Relaxed crystal structures

Fe12GaSi3 (R-3m), relaxed in r2SCAN:
{"group": "R-3m", "cell": {"a": 4.005, "c": 39.329}, "sites": [["Fe", "6c", 0, 0, 0.0636], ["Fe", "6c", 0, 0, 0.1256], ["Fe", "6c", 0, 0, 0.1871], ["Fe", "6c", 0, 0, 0.3108], ["Fe", "6c", 0, 0, 0.3757], ["Fe", "6c", 0, 0, 0.438], ["Ga", "3a", 0, 0, 0], ["Si", "3b", 0, 0, 0.5], ["Si", "6c", 0, 0, 0.2487]]}

Fe3Rh4Si (R-3m), relaxed in r2SCAN:
{"group": "R-3m", "cell": {"a": 4.186, "c": 20.768}, "sites": [["Si", "3a", 0, 0, 0], ["Fe", "3b", 0, 0, 0.5], ["Fe", "6c", 0, 0, 0.2458], ["Rh", "6c", 0, 0, 0.1172], ["Rh", "6c", 0, 0, 0.371]]}

Mn5Fe5Ga2 (Cm), relaxed in r2SCAN:
{"group": "Cm", "cell": {"a": 10.35, "b": 3.872, "c": 7.725, "beta": 89.83}, "sites": [["Ga", "2a", 0, 0, 0], ["Ga", "2a", 0.3325, 0, 0.5054], ["Mn", "2a", 0.338, 0, 0.0059], ["Mn", "2a", 0.6637, 0, 0.0041], ["Mn", "2a", 0.0026, 0, 0.5075], ["Mn", "2a", 0.6617, 0, 0.5046], ["Mn", "2a", 0.4996, 0, 0.2558], ["Fe", "2a", 0.1705, 0, 0.2513], ["Fe", "2a", 0.8295, 0, 0.2592], ["Fe", "2a", 0.1727, 0, 0.7584], ["Fe", "2a", 0.4994, 0, 0.7581], ["Fe", "2a", 0.8301, 0, 0.7542]]}

Hf2ZrFe9 (R-3m), relaxed in r2SCAN:
{"group": "R-3m", "cell": {"a": 4.946, "c": 23.863}, "sites": [["Hf", "6c", 0, 0, 0.1422], ["Zr", "3a", 0, 0, 0], ["Fe", "3b", 0, 0, 0.5], ["Fe", "6c", 0, 0, 0.3331], ["Fe", "18h", 0.1656, 0.8344, 0.2495]]}
